Relaxed point defects in SrZnO2 (Pnma)

Each is one defect in a periodic cell, named by the atoms that it adds and removes. Nearby atoms may have rearranged, and its site needn't be the most stable one. Unless it was free, the lattice is the bulk crystal's, which may come from another functional.

One Zn vacancy (O48Sr24Zn23, charge -2), loosely relaxed in r2SCAN:
95
Lattice="-5.8177 -10.0103 0 5.8177 -10.0103 0 -5.8177 0 11.3311" pbc="T T T"
O -1.36 -9.176 0.443
O -1.379 -15.841 0.47
O -1.449 -12.528 0.472
O 4.38 -9.176 0.507
O -1.449 -5.825 0.472
O -1.379 -2.512 0.471
Sr 1.283 -9.175 1.109
Zn -1.707 -17.489 1.493
Sr 1.123 -15.856 1.487
Zn -1.732 -14.186 1.492
Sr -4.695 -12.505 1.487
Sr 1.079 -12.537 1.529
Zn 4.111 -10.874 1.493
Zn -1.703 -10.834 1.465
Sr -4.719 -9.178 1.499
Zn -1.702 -7.518 1.466
Sr 1.079 -5.82 1.529
Zn -1.732 -4.167 1.492
O 2.626 -10.851 2.74
O -3.201 -10.834 2.74
O -3.201 -7.519 2.741
O 2.626 -7.502 2.741
O -3.207 -14.164 2.763
O -3.207 -4.189 2.763
O -0.282 -17.52 2.946
O -0.304 -10.865 2.91
O -6.1 -10.843 2.948
O -0.305 -7.488 2.913
O -0.311 -14.216 2.952
O -0.31 -4.138 2.951
Zn 1.183 -10.814 4.144
Zn 1.184 -7.538 4.145
Sr -1.822 -19.185 4.154
Sr -1.824 -15.854 4.18
Zn -4.634 -14.167 4.202
Zn 1.183 -14.196 4.203
Sr -1.793 -12.503 4.177
Zn -4.613 -10.839 4.227
Sr -1.767 -9.178 4.164
Zn -4.614 -7.514 4.227
Sr -1.794 -5.847 4.178
Sr -1.825 -2.501 4.181
O -4.312 -15.853 5.183
O -4.285 -12.509 5.226
O 1.505 -12.51 5.182
O -4.254 -9.176 5.221
O 1.517 -9.177 5.198
O -4.286 -5.845 5.227
O -1.527 -14.187 6.123
O -7.405 -10.86 6.089
O -1.435 -10.869 6.078
O -7.406 -7.493 6.09
O -1.435 -7.483 6.077
O -1.526 -4.166 6.124
Sr -4.035 -17.518 7.143
Zn -7.012 -12.498 7.142
Zn -1.185 -12.513 7.138
Zn -7.049 -9.176 7.109
Zn -1.165 -9.176 7.114
Zn -7.011 -5.855 7.143
Zn -1.184 -5.84 7.137
Sr -4.034 -0.837 7.143
Sr -4.014 -14.18 7.162
Sr -4.013 -4.17 7.16
Sr -4.003 -10.77 7.312
Sr -4.003 -7.584 7.314
O -5.585 -9.177 8.301
O -5.528 -15.864 8.407
O -5.517 -12.558 8.384
O 0.323 -9.177 8.397
O -5.516 -5.794 8.384
O -5.529 -2.489 8.407
O -2.53 -9.176 8.486
O -2.605 -15.867 8.592
O -2.608 -12.553 8.597
O -8.422 -12.497 8.593
O -8.444 -9.177 8.588
O -2.607 -5.799 8.596
Sr -6.771 -10.811 9.819
Sr -1.212 -10.806 9.834
Zn -9.913 -9.177 9.849
Sr -6.77 -7.541 9.819
Sr -1.212 -7.547 9.833
Zn -4.09 -15.91 9.852
Sr -6.912 -14.175 9.854
Zn -4.084 -12.574 9.887
Zn -4.083 -5.78 9.886
Sr -6.913 -4.177 9.853
Zn -4.09 -2.444 9.852
O -4.475 -17.542 10.892
O -4.432 -14.259 10.875
O -10.292 -10.821 10.891
O -4.432 -4.096 10.875
O -4.512 -11.073 10.965
O -4.511 -7.281 10.964
